Relaxed structures: I41/amd YSi2(103) on I4/mcm Hf2Ge(112)

4 cells of YSi2(103) on 3 of Hf2Ge(112), with [33-1] along [1-31]; the film is strained by +4.0% and −3.6% in the plane and +0.2% along its normal. The learned potential PET-MAD placed the film on the substrate, for up to three pairs of terminations. DFT then relaxed up to 6 Å on each side of the interface, with the rest of the substrate held and the rest of the film rigid, and the same atoms of each slab alone.

The strained slab of I41/amd YSi2(103) alone (64 Si and 32 Y atoms), relaxed in r2SCAN+rVV10:
96
Lattice="5.3415 9.2995 0 -10.683 9.2995 0 0 0 25.6" pbc="T T F"
Si -2.112 2.557 7.156
Si -8.789 11.856 7.156
Si -4.783 11.856 7.156
Si -0.776 11.856 7.156
Si -6.548 6.646 7.691
Si -2.542 6.646 7.691
Si 1.464 6.646 7.691
Si -5.213 15.945 7.691
Y -0.025 0.493 8.019
Y -6.702 9.792 8.019
Y -2.695 9.792 8.019
Y 1.311 9.792 8.019
Si -8.571 7.556 8.501
Si -4.565 7.556 8.501
Si -0.559 7.556 8.501
Si 3.447 7.556 8.501
Y -4.248 4.368 8.614
Y -0.242 4.368 8.614
Y -6.918 13.668 8.614
Y -2.912 13.668 8.614
Si -2.114 2.186 9.402
Si -8.79 11.486 9.402
Si -4.784 11.486 9.402
Si -0.778 11.486 9.402
Si -8.669 9.23 10.156
Si -4.663 9.23 10.156
Si -0.657 9.23 10.156
Si 3.349 9.23 10.156
Si -2.303 3.955 10.898
Si 1.703 3.955 10.898
Y -6.537 7.065 10.916
Y -2.531 7.065 10.916
Y 1.475 7.065 10.916
Si -4.973 13.255 10.897
Si -0.967 13.255 10.898
Y -5.202 16.364 10.916
Y -0.133 1.76 11.702
Si -4.336 4.883 11.659
Si -0.33 4.883 11.659
Y -6.81 11.059 11.702
Y -2.804 11.06 11.702
Y 1.203 11.059 11.702
Si -7.007 14.182 11.659
Si -3.001 14.182 11.659
Si -8.713 8.883 12.448
Si -4.707 8.883 12.448
Si -0.7 8.884 12.448
Si 3.306 8.883 12.448
Si -4.482 6.676 13.186
Si -0.476 6.676 13.186
Si 3.53 6.676 13.186
Si -3.147 15.975 13.186
Y -2.39 4.46 13.898
Y 1.617 4.46 13.898
Si -8.862 10.675 13.931
Si -4.856 10.675 13.931
Si -0.849 10.675 13.931
Si 3.157 10.675 13.931
Y -5.06 13.76 13.898
Y -1.054 13.76 13.898
Si -0.207 2.264 14.698
Y -6.651 8.482 14.716
Y -2.645 8.482 14.716
Y 1.361 8.482 14.716
Si -6.884 11.563 14.698
Si -2.877 11.563 14.698
Si 1.129 11.563 14.698
Y -5.316 17.782 14.716
Si -4.527 6.262 15.454
Si -0.521 6.262 15.454
Si 3.485 6.262 15.454
Si -3.192 15.562 15.454
Si -4.391 4.013 16.216
Si -0.385 4.013 16.216
Si -7.061 13.313 16.216
Si -3.055 13.313 16.216
Y -8.947 11.139 17.015
Y -4.941 11.139 17.015
Y -0.935 11.139 17.015
Y 3.071 11.139 17.015
Si -8.632 7.988 17.054
Si -4.626 7.988 17.054
Si -0.62 7.988 17.054
Si 3.386 7.988 17.054
Y -6.487 5.707 17.631
Y -2.481 5.707 17.631
Y 1.525 5.707 17.631
Y -5.152 15.006 17.631
Si -6.643 8.857 17.96
Si -2.637 8.857 17.96
Si 1.37 8.857 17.96
Si -5.307 18.157 17.96
Si -0.399 3.667 18.477
Si -7.075 12.966 18.477
Si -3.069 12.966 18.477
Si 0.937 12.966 18.477

The interface (36 Ge, 72 Hf, 64 Si and 32 Y atoms), relaxed in r2SCAN+rVV10:
204
Lattice="5.3415 9.2995 0 -10.683 9.2995 0 0 0 38.4" pbc="T T F"
Hf -7.654 6.974 6.628
Hf -2.312 6.974 6.628
Hf 3.029 6.974 6.628
Ge -3.603 4.645 6.965
Ge 1.738 4.645 6.965
Ge -8.942 9.3 6.958
Ge -3.601 9.3 6.958
Ge 1.741 9.3 6.958
Ge -3.603 13.944 6.965
Hf -0.957 3.894 7.199
Hf -6.299 10.045 7.198
Hf -0.958 10.045 7.198
Hf 4.384 10.045 7.198
Hf -6.298 13.194 7.199
Hf -0.957 13.194 7.199
Hf -5.052 6.976 7.941
Hf 0.289 6.976 7.941
Hf -5.052 16.275 7.941
Hf -8.802 11.624 8.501
Hf -3.46 11.624 8.501
Hf 1.881 11.624 8.501
Ge -4.828 4.629 9.412
Ge 0.513 4.629 9.412
Hf -2.182 5.528 9.399
Hf 3.159 5.528 9.399
Hf -7.523 8.42 9.397
Hf -2.181 8.42 9.397
Hf 3.16 8.42 9.397
Ge -10.169 9.32 9.412
Ge -4.828 9.32 9.412
Ge 0.514 9.32 9.412
Ge -4.828 13.928 9.412
Hf -2.182 14.828 9.399
Hf -0.939 2.325 10.046
Hf -6.28 11.625 10.046
Hf -0.939 11.625 10.046
Hf -4.748 6.976 11.019
Hf 0.593 6.976 11.019
Hf -4.748 16.275 11.019
Hf -3.483 3.767 11.685
Hf 1.858 3.767 11.685
Ge -0.813 4.65 11.685
Ge -6.154 9.3 11.685
Ge -0.813 9.3 11.685
Ge 4.529 9.3 11.685
Hf -8.825 10.182 11.685
Hf -3.483 10.182 11.685
Hf 1.858 10.182 11.685
Hf -3.484 13.067 11.685
Ge -6.154 13.949 11.685
Ge -0.813 13.949 11.685
Hf -7.569 6.975 12.395
Hf -2.228 6.975 12.395
Hf 3.114 6.975 12.395
Hf -0.692 2.325 13.263
Hf -6.033 11.624 13.263
Hf -0.692 11.624 13.263
Ge -2.107 4.65 13.973
Hf -4.777 5.532 13.973
Hf 0.564 5.532 13.973
Hf -4.777 8.417 13.973
Hf 0.564 8.417 13.973
Ge -7.448 9.3 13.973
Ge -2.107 9.3 13.973
Ge 3.235 9.3 13.973
Ge -7.448 13.949 13.973
Ge -2.107 13.949 13.973
Hf -4.778 14.832 13.973
Hf -4.777 17.717 13.973
Hf -8.851 11.619 14.685
Hf -3.521 11.634 14.666
Hf 1.824 11.642 14.661
Hf -7.328 6.966 15.574
Hf -1.976 6.973 15.598
Hf 3.338 6.969 15.618
Ge -8.755 9.272 16.235
Ge -3.425 9.294 16.23
Ge 1.928 9.306 16.23
Hf -0.746 10.223 16.235
Hf -0.72 0.849 16.26
Hf -0.727 3.769 16.27
Ge 1.942 4.629 16.301
Ge -3.412 4.699 16.266
Hf -6.073 10.168 16.274
Hf -6.078 13.074 16.278
Hf -0.714 13.124 16.281
Ge -3.413 13.967 16.259
Hf -4.8 16.28 17.038
Hf -4.813 6.972 17.063
Hf 0.548 6.974 17.054
Hf 2.102 11.659 17.626
Hf -3.28 11.62 17.727
Hf -8.561 11.55 17.786
Hf -7.356 8.416 18.41
Hf -1.986 8.509 18.419
Hf 3.251 8.558 18.519
Hf -2.034 14.75 18.546
Hf -2.011 5.386 18.586
Ge -4.704 9.309 18.584
Ge 0.569 9.383 18.563
Ge 0.617 4.633 18.667
Ge -4.655 4.676 18.743
Ge -4.83 14 18.675
Hf -7.456 14.715 18.664
Ge -10.072 9.273 18.787
Hf -0.661 2.3 19.204
Hf -5.969 11.658 19.299
Hf -0.723 11.699 19.253
Si -3.95 16.336 19.869
Si 2.256 10.811 20.104
Si -5.755 7.055 20.183
Si -3.281 12.643 20.183
Si -8.398 12.585 20.306
Si -1.597 7.085 20.573
Si 2.436 7.073 20.597
Y -3.717 9.334 21.276
Y -7.864 9.535 21.332
Y 0.316 9.073 21.475
Si -1.66 3.001 21.56
Y 4.281 9.195 21.575
Si 0.629 12.037 21.571
Y 0.446 5.254 21.834
Si 0.664 2.29 21.853
Si -1.677 11.488 21.898
Y -6.111 14.484 21.88
Y -3.586 5.348 21.953
Si -5.751 11.534 21.994
Y -2.041 14.484 22.052
Si -4.222 16.686 22.258
Si -5.697 7.547 22.523
Si -1.689 7.456 22.839
Si 2.395 7.493 22.887
Si -9.737 9.691 23.51
Si -5.751 9.714 23.471
Si -1.791 9.729 23.508
Si 2.215 9.889 23.469
Si -4.114 15.085 24.064
Si 2.613 5.582 24.168
Si -5.476 5.815 24.18
Si -1.444 5.657 24.257
Y -7.888 11.867 24.296
Y -3.87 11.917 24.297
Y -1.176 2.572 24.372
Y 0.096 11.892 24.374
Si -3.473 4.799 24.982
Si 0.609 4.797 25.026
Y -7.633 7.924 25.02
Y -3.64 7.92 25.029
Si -6.009 14.114 25.008
Si -2.107 14.151 25.011
Y 0.385 7.899 25.055
Y 4.431 7.885 25.064
Si -9.727 10.098 25.796
Si -5.721 10.098 25.796
Si -1.715 10.098 25.796
Si 2.291 10.098 25.796
Si -3.275 3.006 26.534
Si 0.731 3.006 26.534
Si -5.946 12.306 26.534
Si -1.939 12.306 26.534
Y -5.367 5.222 27.246
Y -1.361 5.222 27.246
Y 2.645 5.222 27.246
Y -4.032 14.521 27.246
Si -5.572 8.306 27.279
Si -1.566 8.306 27.279
Si 2.44 8.306 27.279
Si -4.237 17.606 27.279
Si -7.55 7.419 28.046
Si -3.544 7.419 28.046
Si 0.462 7.419 28.046
Si -6.215 16.718 28.046
Y -1.106 1.2 28.064
Y -7.783 10.499 28.064
Y -3.776 10.499 28.064
Y 0.23 10.499 28.064
Si -3.229 3.42 28.802
Si 0.777 3.42 28.802
Si -5.9 12.719 28.802
Si -1.894 12.719 28.802
Si -3.366 5.669 29.564
Si 0.64 5.669 29.564
Si -6.037 14.968 29.564
Si -2.031 14.968 29.564
Si 0.876 1.694 30.402
Y -5.486 7.843 30.362
Y -1.48 7.843 30.362
Y 2.526 7.843 30.362
Si -5.801 10.994 30.402
Si -1.795 10.994 30.402
Si 2.211 10.994 30.402
Y -4.151 17.143 30.362
Y -1.27 3.975 30.979
Y -7.947 13.275 30.979
Y -3.94 13.275 30.979
Y 0.066 13.275 30.979
Si -7.791 10.125 31.308
Si -3.785 10.125 31.308
Si 0.221 10.125 31.308
Si 4.228 10.125 31.308
Si -3.352 6.016 31.825
Si 0.654 6.016 31.825
Si -6.023 15.315 31.825
Si -2.017 15.315 31.825

The interface (36 Ge, 72 Hf, 64 Si and 32 Y atoms), relaxed in r2SCAN+rVV10:
204
Lattice="5.3415 9.2995 0 -10.683 9.2995 0 0 0 40.32" pbc="T T F"
Hf -8.933 11.629 7.336
Hf -3.591 11.629 7.336
Hf 1.75 11.629 7.336
Hf -7.533 6.972 8.212
Hf -2.192 6.972 8.212
Hf 3.15 6.972 8.212
Ge -3.607 4.705 8.5
Ge 1.734 4.705 8.5
Ge -8.948 9.243 8.492
Ge -3.606 9.243 8.492
Ge 1.735 9.244 8.492
Ge -3.607 14.005 8.5
Hf -0.955 0.867 8.784
Hf -0.955 3.781 8.779
Hf -6.297 10.166 8.784
Hf -0.955 10.166 8.784
Hf -6.297 13.081 8.779
Hf -0.955 13.081 8.779
Hf -4.988 6.977 9.542
Hf 0.353 6.977 9.542
Hf -4.988 16.277 9.542
Hf -8.783 11.625 10.238
Hf -3.441 11.625 10.238
Hf 1.9 11.625 10.238
Ge -4.848 4.631 11.013
Ge 0.493 4.631 11.013
Hf -2.193 5.529 10.979
Hf 3.148 5.529 10.979
Hf -7.533 8.419 10.977
Hf -2.192 8.419 10.977
Hf 3.15 8.419 10.977
Ge -10.189 9.319 11.016
Ge -4.848 9.319 11.016
Ge 0.494 9.319 11.016
Ge -4.848 13.931 11.013
Hf -2.193 14.829 10.979
Hf -0.941 2.326 11.718
Hf -6.282 11.626 11.718
Hf -0.94 11.626 11.718
Hf -4.748 6.975 12.62
Hf 0.594 6.975 12.62
Hf -4.748 16.275 12.62
Hf -3.483 3.767 13.29
Hf 1.858 3.767 13.29
Ge -0.813 4.65 13.29
Ge -6.154 9.3 13.29
Ge -0.813 9.3 13.29
Ge 4.529 9.3 13.29
Hf -8.825 10.182 13.29
Hf -3.483 10.182 13.29
Hf 1.858 10.182 13.29
Hf -3.484 13.067 13.29
Ge -6.154 13.949 13.29
Ge -0.813 13.949 13.29
Hf -7.569 6.975 14
Hf -2.228 6.975 14
Hf 3.114 6.975 14
Hf -0.692 2.325 14.868
Hf -6.033 11.624 14.868
Hf -0.692 11.624 14.868
Ge -2.133 13.966 15.55
Ge -2.121 4.656 15.565
Hf -4.765 5.548 15.567
Hf 0.556 5.531 15.585
Hf -4.784 8.428 15.608
Hf 0.563 8.427 15.577
Ge -7.466 9.289 15.584
Ge -2.115 9.287 15.602
Ge 3.223 9.29 15.604
Ge -7.451 13.963 15.583
Hf -4.796 14.839 15.596
Hf -4.787 17.728 15.609
Hf -8.86 11.629 16.305
Hf -3.523 11.619 16.301
Hf 1.836 11.612 16.302
Hf -7.347 6.981 17.203
Hf -2.031 6.963 17.206
Hf 3.352 6.986 17.219
Hf -0.715 13.102 17.735
Hf -0.755 3.788 17.781
Hf -6.084 10.194 17.804
Hf -0.762 0.875 17.882
Ge -3.413 4.624 17.912
Ge 1.923 4.653 17.867
Ge -8.752 9.328 17.892
Ge -3.431 9.319 17.927
Ge 1.884 9.312 17.922
Hf -0.758 10.138 17.895
Hf -6.099 13.1 17.892
Ge -3.451 13.935 17.852
Hf 0.525 6.971 18.562
Hf -4.787 6.972 18.656
Hf -4.798 16.313 18.708
Hf -8.452 11.646 19.421
Hf -3.276 11.654 19.446
Hf 2.091 11.59 19.468
Ge 0.559 4.488 20.043
Hf -1.929 14.746 19.951
Hf -2.121 8.345 20.144
Hf 3.262 8.378 20.141
Si -0.678 11.866 20.116
Ge -4.657 4.669 20.215
Hf -1.955 5.412 20.2
Hf 3.124 5.453 20.242
Hf -7.485 8.376 20.166
Ge -4.961 9.399 20.201
Ge -10.133 9.467 20.226
Ge -4.655 13.99 20.185
Ge 0.486 9.384 20.411
Si 0.587 7.062 21.276
Si -1.399 1.397 21.38
Si -3.335 10.286 21.75
Si -7.792 10.5 21.723
Si -3.315 6.631 22.229
Si -6.221 15.983 22.213
Si -7.565 6.629 22.331
Y -5.909 12.669 22.464
Y 0.774 3.312 22.594
Y -3.335 3.455 22.624
Y -2.055 12.774 22.613
Si -5.433 5.657 22.926
Si -1.23 5.642 23.059
Si 2.462 5.654 23.057
Y -5.622 8.705 23.209
Y -9.752 8.763 23.208
Si -4.209 14.987 23.19
Y 2.265 8.708 23.254
Y -1.519 8.613 23.368
Si -1.227 1.625 23.804
Si 0.13 11 23.86
Si -7.817 10.935 23.982
Si -3.856 10.938 23.955
Si -1.308 3.867 24.672
Si -7.906 13.186 24.674
Si -4.042 13.215 24.691
Si -0.017 13.271 24.667
Si -7.649 9.145 25.442
Si 0.384 9.233 25.44
Si 4.327 9.234 25.424
Y 0.613 6.021 25.469
Y -3.39 6.058 25.46
Si -3.599 9.156 25.457
Y -6.133 15.409 25.474
Y -2.122 15.376 25.461
Y 0.855 2.088 26.2
Si -5.597 8.252 26.191
Si -1.568 8.265 26.247
Si 2.378 8.272 26.225
Y -5.795 11.344 26.24
Y -1.812 11.388 26.222
Y 2.169 11.397 26.236
Si -4.33 17.599 26.208
Si -1.248 4.259 26.985
Si -7.925 13.558 26.985
Si -3.919 13.558 26.985
Si 0.088 13.558 26.985
Si -5.479 6.466 27.724
Si -1.473 6.466 27.724
Si 2.534 6.467 27.724
Si -4.143 15.766 27.724
Y -7.571 8.682 28.436
Y -3.565 8.682 28.436
Y 0.441 8.682 28.436
Y 4.447 8.682 28.436
Si -1.099 2.467 28.469
Si -7.776 11.766 28.469
Si -3.77 11.766 28.469
Si 0.236 11.766 28.469
Si -9.754 10.879 29.236
Si -5.748 10.879 29.236
Si -1.742 10.879 29.236
Si 2.264 10.879 29.236
Y -3.309 4.66 29.254
Y 0.697 4.66 29.254
Y -5.98 13.96 29.254
Y -1.974 13.96 29.254
Si -5.433 6.88 29.992
Si -1.427 6.88 29.992
Si 2.579 6.88 29.992
Si -4.098 16.179 29.992
Si -9.576 9.129 30.754
Si -5.57 9.129 30.754
Si -1.564 9.129 30.754
Si 2.442 9.129 30.754
Y -1.013 2.004 31.552
Si -5.334 5.154 31.592
Si -1.328 5.154 31.592
Si 2.678 5.154 31.592
Y -7.69 11.303 31.552
Y -3.684 11.303 31.552
Y 0.322 11.303 31.552
Si -3.999 14.454 31.592
Y -7.48 7.435 32.169
Y -3.474 7.436 32.169
Y 0.533 7.436 32.169
Y -6.144 16.735 32.169
Si -3.318 4.285 32.498
Si 0.688 4.285 32.498
Si -5.989 13.585 32.498
Si -1.983 13.585 32.498
Si -9.562 9.476 33.015
Si -5.556 9.476 33.015
Si -1.55 9.476 33.015
Si 2.456 9.476 33.015
